Relaxed structures: amorphous In56Zn36Mg8 oxide

A learned potential made each cell by melting and quenching, and DFT then relaxed it at 0 K.

A cell of the glass, with its volume free (In24Mg3O55Zn16), relaxed in r2SCAN+rVV10:
98
Lattice="10.8202 0 0 0 10.8202 0 0 0 10.8202" pbc="T T T"
O 9.29 1.527 0.028
O 3.591 3.222 0.515
O 0.235 9.912 0.481
In 5.107 1.807 0.726
O 1.054 2.497 0.67
O 6.545 3.439 0.748
O 9.413 4.581 0.844
In 5.1 7.94 0.85
O 4.121 5.996 1.025
O 6.78 6.588 1.007
O 0.887 6.775 1.034
O 9.215 7.889 1.19
In 10.719 0.957 1.535
O 3.129 8.698 1.452
Zn 8.245 3.156 1.797
O 6.352 9.169 1.982
In 5.754 5.081 2.092
Zn 10.577 5.492 2.196
In 2.407 3.206 2.306
In 0.13 8.735 2.256
In 2.578 6.695 2.361
O 4.686 1.021 2.58
O 9.565 2.184 2.729
In 7.843 7.785 2.726
Zn 3.09 10.171 2.728
O 1.2 10.636 2.872
O 1.48 4.946 3.018
O 4.295 3.9 3.252
O 7.072 3.874 3.266
O 9.307 6.015 3.603
In 5.9 10.274 3.65
O 6.489 6.574 3.696
O 1.099 7.643 3.689
O 9.372 8.901 3.737
In 5.682 2.426 3.921
O 1.44 2.429 3.961
O 3.78 6.718 4.154
O 7.21 0.944 4.257
O 4.02 9.765 4.375
In 10.138 2.606 4.651
Mg 1.436 0.489 4.785
In 7.711 5.149 4.861
Zn 1.529 4.358 4.974
Zn 4.276 4.943 4.958
In 10.261 7.15 5.148
O 6.899 9.109 5.129
In 8.878 10.239 5.279
O 10.425 0.744 5.429
In 5.523 7.504 5.406
In 2.371 7.703 5.406
O 8.493 3.386 5.71
O 1.656 9.578 5.95
O 5.564 2.6 5.96
O 5.877 5.458 5.979
O 1.079 6.196 6.118
Zn 7.334 1.909 6.185
O 3.039 4.316 6.223
O 2.619 1.227 6.273
Zn 3.513 10.258 6.291
O 0.318 3.493 6.41
O 8.896 6.05 6.457
O 9.833 8.741 6.587
O 3.95 8.051 6.71
O 7.918 0.309 7.009
Zn 6.526 9.716 7.052
In 3.917 2.647 7.169
Zn 0.979 1.778 7.27
Zn 9.511 4.321 7.324
O 4.978 0.007 7.401
O 6.503 7.742 7.472
Mg 1.664 4.709 7.636
Zn 0.618 9.609 7.593
In 8.519 7.676 7.837
Zn 6.064 5.715 7.866
O 0.137 0.486 8.435
O 2.274 2.887 8.513
Mg 3.444 7.706 8.526
O 8.73 2.856 8.585
O 5.067 4.068 8.691
In 8.904 0.678 8.875
O 0.077 4.814 8.946
O 2.721 5.921 9
O 1.707 8.577 9.042
O 7.555 5.398 9.074
O 8.125 9.566 9.234
In 5.102 10.465 9.386
In 6.898 3.374 9.465
O 9.766 7.351 9.453
In 0.895 6.674 9.769
O 4.726 8.511 9.755
O 6.231 1.295 9.88
Zn 2.408 1.978 10.145
Zn 3.799 4.766 10.113
In 10.291 3.279 10.191
Zn 9.478 9.106 10.471
O 3.446 0.365 10.559
In 8.493 6.232 10.738
Zn 2.16 9.604 10.666

A cell of the glass, with its volume free (In24Mg4O55Zn15), relaxed in r2SCAN+rVV10:
98
Lattice="10.7966 0 0 0 10.7966 0 0 0 10.7966" pbc="T T T"
O 9.82 2.006 0.098
Zn 3.205 8.009 0.085
O 3.635 5.933 0.247
In 10.552 6.974 0.16
O 5.145 8.518 0.156
Zn 7.91 2.355 0.552
O 7.622 0.318 0.653
In 3.01 2.07 0.652
O 1.327 3.591 0.667
In 5.4 4.587 0.7
O 10.323 9.127 0.78
Zn 1.345 9.927 0.981
O 4.495 0.621 1.097
O 1.408 0.931 1.47
O 7.184 3.774 1.719
O 9.016 6.749 1.699
In 2.458 5.032 1.775
O 0.968 6.441 1.778
Zn 5.586 7.915 1.883
O 2.749 8.871 1.921
In 10.772 2.3 1.979
O 5.667 6.09 2.122
O 3.833 3.519 2.188
Mg 7.525 5.724 2.478
Zn 9.465 8.59 2.48
Mg 7.322 0.163 2.617
In 4.002 10.429 2.849
O 8.973 1.543 2.856
O 5.899 9.444 2.948
In 10.358 5.715 3.13
O 0.469 3.835 3.342
O 3.086 6.071 3.545
In 2.057 7.874 3.595
O 2.897 1.177 3.72
O 8.501 9.74 3.662
In 7.518 2.962 3.771
O 10.717 7.713 3.828
O 6.242 1.286 3.881
O 8.611 4.808 3.876
Zn 5.1 5.968 3.995
In 3.877 2.928 4.224
O 6.963 6.853 4.214
O 3.231 9.361 4.605
Zn 9.311 0.457 4.67
O 5.648 4.056 4.673
In 6.995 8.834 4.836
O 9.053 2.395 5.37
In 0.107 3.505 5.408
In 2.189 0.269 5.495
O 2.358 3.947 5.455
Zn 2.682 5.784 5.537
O 0.138 10.322 5.486
Zn 5.541 0.933 5.636
In 8.267 5.947 5.639
O 4.562 6.497 5.845
In 10.61 8.263 5.829
O 1.832 7.458 5.929
O 10.327 5.449 6.021
O 3.815 1.622 6.212
O 8.484 7.959 6.17
O 5.636 9.715 6.161
O 1.001 1.856 6.391
Zn 5.499 4.885 6.501
In 3.851 8.417 6.53
O 8.479 10.646 6.752
O 6.512 1.849 7.08
Zn 8.123 2.832 7.062
O 7.407 4.803 7.154
O 2.484 9.935 7.347
In 10.219 0.859 7.356
In 2.606 2.962 7.361
Zn 6.668 10.618 7.674
O 4.314 4.208 7.852
Zn 0.094 5.874 7.885
O 10.423 7.801 7.906
O 9.837 2.864 8.021
Zn 8.752 8.976 7.984
O 1.528 4.61 8.324
O 4.128 7.489 8.441
In 5.444 2.563 8.726
In 1.162 8.973 8.727
Zn 3.149 0.253 8.87
O 5.079 0.466 8.905
O 10.286 10.329 8.95
In 3.19 5.707 9.036
O 7.106 9.152 9.002
O 2.116 1.913 9.178
In 7.975 4.878 9.233
Mg 5.869 7.623 9.381
O 7.272 2.998 9.619
In 0.319 3.238 9.653
O 9.926 5.362 9.656
O 1.524 7.181 9.805
O 6.44 5.89 10.047
O 2.436 9.769 10.156
O 4.387 3.208 10.359
In 5.852 10.423 10.633
Mg 9.473 10.788 10.691

A cell of the glass, with its volume free (In24Mg3O55Zn16), relaxed in r2SCAN+rVV10:
98
Lattice="10.794 0 0 0 10.794 0 0 0 10.794" pbc="T T T"
O 5.991 3.652 0.147
O 3.233 6.688 0.186
O 10.612 0.646 0.393
In 4.747 8.085 0.463
O 6.372 6.827 0.575
O 2.92 3.539 0.864
O 6.366 9.693 0.946
O 8.118 1.628 1.038
O 0.164 3.164 1.449
Zn 2.097 9.767 1.642
O 8.654 4.802 1.691
In 2.623 5.482 1.717
O 8.714 7.784 1.674
In 7.083 3.194 1.901
In 4.931 0.253 2.047
O 3.901 9.103 2.028
O 0.578 5.953 2.088
In 9.818 1.175 2.225
Zn 7.317 6.254 2.272
O 2.835 0.66 2.496
In 1.914 2.487 2.527
In 10.579 7.738 2.698
In 7.418 9.114 2.676
Zn 10.151 4.41 2.869
O 0.726 9.52 2.926
O 5.665 2.005 3.005
O 6.511 4.745 3.197
O 8.789 10.515 3.357
O 2.821 4.027 3.507
O 3.43 6.458 3.477
O 6.27 7.519 3.559
Zn 4.344 8.159 3.703
O 0.399 1.579 3.811
Zn 4.782 5.184 3.793
O 5.983 10.246 3.763
O 8.459 2.691 3.879
O 9.127 7.864 4.223
In 1.919 0.033 4.421
In 7.341 0.97 4.44
Zn 4.649 2.393 4.678
O 10.58 4.507 4.746
In 1.881 5.192 4.901
Zn 7.219 4.213 5.012
O 3.467 9.36 5.009
Mg 9.75 9.63 5.006
O 1.076 7.039 5.194
O 3.005 1.654 5.264
Zn 7.173 7.564 5.288
O 5.179 4.16 5.414
In 9.908 2.481 5.508
In 9.858 6.485 5.635
Zn 5.078 10.226 5.591
O 0.73 9.829 5.787
O 8.878 0.455 5.921
O 5.821 1.193 5.904
O 7.827 5.863 5.94
O 6.459 9.03 6.411
In 2.265 8.368 6.469
O 7.914 3.188 6.641
O 4.061 7.063 6.757
O 9.319 8.426 6.778
O 2.42 4.451 6.867
O 0.481 2.07 6.953
In 2.565 2.202 7.219
In 4.482 4.994 7.176
Mg 0.425 0.173 7.343
Zn 6.395 2.147 7.491
O 10.184 5.713 7.543
In 8.135 10.046 7.53
O 2.423 10.641 7.609
In 8.346 4.778 7.906
In 5.587 7.872 7.964
O 4.655 3.007 8.101
Zn 1.207 5.357 8.093
O 1.507 7.415 8.166
Zn 10.33 7.694 8.198
O 6.037 5.791 8.331
O 9.868 10.623 8.713
O 7.197 0.855 8.765
O 7.253 8.812 9.045
O 9.369 3.367 9.341
O 2.38 2.018 9.376
O 4.612 9.104 9.384
In 3.07 10.628 9.52
O 8.327 5.812 9.741
In 8.999 1.444 9.899
O 0.993 5.124 10.03
Zn 6.2 10.467 9.957
Mg 1.585 7.321 10.122
In 4.29 2.783 10.213
Zn 6.388 5.3 10.181
O 10.331 7.894 10.151
Zn 10.755 9.792 10.296
Zn 1.291 3.164 10.474
In 8.21 7.756 10.483
O 1.872 9.318 10.589
O 4.58 0.762 10.727
In 9.858 4.808 10.793

A cell of the glass, with its volume free (In24Mg4O55Zn15), relaxed in r2SCAN+rVV10:
98
Lattice="10.7423 0 0 0 10.7423 0 0 0 10.7423" pbc="T T T"
O 2.652 2.895 0.141
O 10.558 2.743 0.302
O 8.786 5.079 0.292
In 7.933 9.146 0.322
O 1.751 0.202 0.369
Mg 4.247 4.094 0.442
O 5.529 5.78 0.747
In 10.147 6.765 0.712
O 1.241 8.169 0.704
In 6.066 1.558 0.947
O 9.564 10.365 0.933
O 8.075 1.942 1.135
Zn 7.297 5.759 1.44
In 1.298 1.872 1.547
Mg 9.211 3.456 1.537
O 2.777 5.449 1.506
O 4.203 8.538 1.549
Zn 2.428 9.473 1.469
O 8.126 7.561 1.729
O 6.593 10.281 1.713
O 5.057 2.848 2.188
In 4.275 6.58 2.331
O 10.622 6.212 2.609
In 8.655 0.563 2.689
O 8.037 4.46 2.75
Zn 4.955 9.909 2.762
O 10.27 1.946 2.927
O 3.089 10.705 2.905
Zn 1.518 5.189 3.024
O 2.097 2.957 3.176
Mg 3.84 2.116 3.588
Zn 10.306 7.855 3.557
In 7.379 8.153 3.622
O 5.803 6.663 3.733
In 6.577 3.46 3.772
O 9.085 9.528 3.786
O 7.151 1.433 3.952
Zn 9.265 5.218 4.019
O 2.893 6.369 4.159
O 5.772 9.301 4.427
In 0.585 2.553 4.637
O 0.201 4.663 4.721
O 8.785 6.999 4.68
O 4.777 3.484 4.797
O 0.837 8.617 4.803
In 2.434 10.147 4.821
Zn 3.264 4.653 4.989
O 4.026 0.817 5.193
In 6.17 0.366 5.516
O 7.401 4.573 5.518
In 4.889 7.409 5.497
Zn 1.809 7.141 5.648
O 0.822 0.467 5.669
In 9.929 9.719 5.776
O 2.207 3.338 5.996
O 3.251 8.635 6.109
O 10.139 2.574 6.38
O 8.191 10.693 6.425
Zn 3.51 1.958 6.626
O 4.211 5.677 6.567
In 7.99 6.342 6.557
O 6.513 2.118 6.728
In 5.718 4.106 6.715
Zn 8.424 1.972 6.755
Mg 0.09 4.416 6.785
O 6.506 7.787 6.752
O 1.271 6.13 7.159
O 9.311 8.23 7.19
O 5.574 10.427 7.53
In 0.726 1.48 7.677
O 9.327 5.315 7.811
In 2.802 4.635 7.897
In 3.724 9.594 7.919
O 2.692 0.659 8.046
O 4.318 3.064 7.956
In 7.455 9.298 7.951
O 6.586 5.405 8.247
O 1.084 3.457 8.341
In 10.506 6.956 8.419
In 6.052 1.53 8.723
O 8.393 2.427 8.696
O 10.538 0.112 8.874
In 7.947 4.291 9.341
In 5.302 6.569 9.427
O 3.734 8.198 9.414
O 3.58 5.424 9.641
O 7.557 10.718 9.55
O 6.497 8.27 9.751
Zn 3.003 1.263 9.934
O 0.695 5.861 10.022
O 9.6 8.125 9.959
In 9.24 1.208 10.17
O 6.048 3.102 10.171
Zn 1.059 3.956 10.201
O 4.786 0.478 10.282
Zn 0.294 9.658 10.423
Zn 2.391 6.732 10.63
Zn 4.976 9.299 10.618

A cell of the glass, with its volume free (In24Mg3O54Zn15), relaxed in r2SCAN+rVV10:
96
Lattice="10.8077 0 0 0 10.8077 0 0 0 10.8077" pbc="T T T"
O 5.509 5.772 0.022
O 8.56 1.04 0.085
Zn 4.617 1.612 0.119
Zn 0.539 8.241 0.2
O 3.412 3.26 0.595
In 3.763 6.981 0.743
Mg 4.944 9.945 0.653
O 8.062 4.145 0.755
O 3.195 0.143 0.867
In 1.902 1.715 1.119
O 10.131 6.769 1.136
O 10.687 2.371 1.203
In 9.99 0.257 1.435
In 7.235 2.223 1.352
O 1.961 7.919 1.414
Zn 8.504 7.903 1.5
In 10.024 4.506 1.635
O 5.704 0.819 1.653
In 6.463 5.237 1.799
O 1.318 4.919 1.908
O 4.502 8.797 2.211
Mg 3.134 4.165 2.369
O 4.192 5.81 2.443
O 9.034 9.498 2.399
Mg 0.829 6.787 2.617
In 2.539 9.581 2.603
O 0.953 0.224 2.678
O 7.078 7.066 2.703
O 8.581 1.484 2.834
O 5.929 3.432 2.792
O 2.985 2.354 3.086
O 8.601 4.661 3.284
In 4.808 1.386 3.443
In 5.869 8.644 3.716
O 10.331 6.734 4.031
In 8.258 10.527 3.987
Zn 3.491 6.597 4.08
O 2.008 7.854 4.194
O 6.134 10.731 4.226
In 9.036 2.923 4.313
O 0.291 2.981 4.281
In 1.619 1.428 4.38
In 8.338 6.541 4.401
O 3.086 10.677 4.466
Zn 5.826 4.225 4.555
O 7.689 8.659 4.892
O 4.024 4.996 5.149
O 4.609 7.92 5.155
O 5.3 2.413 5.347
O 8.495 1.159 5.521
O 6.819 5.536 5.576
Zn 6.52 1.045 5.889
Zn 0.599 3.998 5.93
In 0.251 7.263 5.857
In 2.818 9.091 5.915
O 1.997 2.45 6.306
O 9.402 3.741 6.285
In 3.865 3.403 6.569
In 4.992 6.422 6.631
O 9.027 7.023 6.576
O 0.742 9.158 6.555
O 1.114 5.594 6.774
Zn 8.297 5.177 6.968
In 7.62 8.653 7
Zn 9.408 1.897 7.054
O 6.466 10.674 7.331
O 3.188 7.514 7.385
O 3.158 10.333 7.737
O 4.828 4.75 7.832
O 5.972 7.795 7.892
Zn 4.827 0.498 8.139
O 10.779 0.962 8.077
In 2.025 1.364 8.165
O 8.743 9.709 8.325
O 3.948 2.233 8.387
Zn 1.87 6.439 8.37
In 10.771 9.621 8.475
O 8.355 2.328 8.634
Zn 4.125 8.707 8.585
O 7.827 5.507 8.778
O 0.326 7.54 9.139
In 7.541 0.363 9.195
Zn 7.462 3.851 9.588
Zn 6.384 7.15 9.713
In 4.424 4.233 9.776
In 9.448 6.379 9.802
O 5.589 0.135 9.887
O 1.43 2.425 9.863
In 10.122 2.365 9.889
O 2.779 5.715 9.957
O 10.433 4.515 10.167
O 4.679 8.353 10.322
O 6.006 2.915 10.391
O 8.012 7.768 10.476
O 0.173 10.079 10.578
Zn 1.542 4.413 10.681

A cell of the glass, with its volume free (In24Mg4O56Zn16), relaxed in r2SCAN+rVV10:
100
Lattice="10.8737 0 0 0 10.8737 0 0 0 10.8737" pbc="T T T"
O 3.208 0.302 0.09
O 6.561 4.381 0.427
O 5.825 7.412 0.502
O 5.791 10.054 0.633
O 8.676 5.864 0.684
O 1.46 2.839 0.823
Zn 4.691 3.978 0.75
O 3.582 5.656 0.873
O 8.814 9.095 0.936
O 2.831 8.394 1.024
O 0.589 5.577 1.13
In 8.414 3.701 1.493
In 9.945 7.33 1.52
In 6.206 0.946 1.58
In 2.807 1.47 1.831
In 6.835 6.211 1.818
In 9.458 0.023 1.97
O 8.087 1.658 1.998
In 4.721 8.885 2.039
O 4.833 2.479 2.137
Zn 2.204 6.588 2.203
O 0.666 0.303 2.294
In 0.813 3.949 2.571
In 1.79 9.402 2.649
O 3.521 10.608 2.789
O 0.375 7.946 2.963
O 7.114 4.55 3.085
O 8.433 7.052 3.111
O 9.731 3.776 3.191
O 5.856 7.519 3.226
O 6.161 10.339 3.289
O 2.03 2.441 3.556
O 3.224 7.842 3.583
O 1.693 5.39 3.766
O 9.144 9.967 3.863
In 7.426 8.786 4.004
In 5.884 3.143 4.055
Zn 4.527 6.514 4.204
Zn 4.642 0.069 4.329
Zn 1.043 0.882 4.264
In 8.514 5.42 4.488
O 4.614 4.702 4.721
O 1.455 9.856 4.769
Zn 9.523 2.594 4.891
Zn 3.07 3.444 4.928
O 4.51 1.879 5.043
In 10.505 8.779 4.959
O 7.574 2.603 5.143
O 10.726 1.336 5.626
In 0.602 5.573 5.579
O 9.747 6.908 5.577
In 2.856 8.466 5.599
O 9.729 4.295 5.895
O 4.135 10.039 6.003
O 7.47 8.593 6.137
O 1.725 3.972 6.17
O 7.208 5.606 6.184
O 4.575 7.279 6.163
O 1.383 7.328 6.472
Zn 4.661 1.025 6.762
Zn 7.405 1.743 6.796
In 5.225 5.375 6.821
O 10.308 9.471 6.96
O 6.495 0.105 7.127
Zn 8.377 7.109 7.118
In 5.6 8.964 7.091
Zn 8.362 4.302 7.247
Mg 8.349 10.052 7.289
O 4.295 3.646 7.399
In 0.128 0.594 7.556
O 8.961 1.021 7.908
In 2.321 3.813 8.078
O 7.143 3.204 8.308
In 0.778 8.105 8.318
O 4.141 1.114 8.518
O 8.669 5.771 8.58
O 1.098 2.099 8.745
O 5.469 5.942 8.843
O 8.37 8.938 8.882
Mg 5.221 2.792 8.967
O 2.746 8.113 9.03
O 5.354 8.98 9.125
O 1.226 5.182 9.163
O 0.801 10.126 9.187
Zn 7.076 5.215 9.62
Mg 2.715 1.586 9.676
In 8.191 1.826 9.684
Mg 4.977 10.828 9.841
In 10.209 5.498 10.025
In 4.187 7.073 10.049
Zn 9.889 9.581 10.032
O 3.586 3.355 10.063
O 10.657 7.625 10.131
O 6.247 1.521 10.331
Zn 2.322 9.533 10.341
In 7.083 8.774 10.427
Zn 0.095 2.095 10.52
O 9.461 3.414 10.494
O 9.677 0.632 10.735
Zn 2.116 4.671 10.858
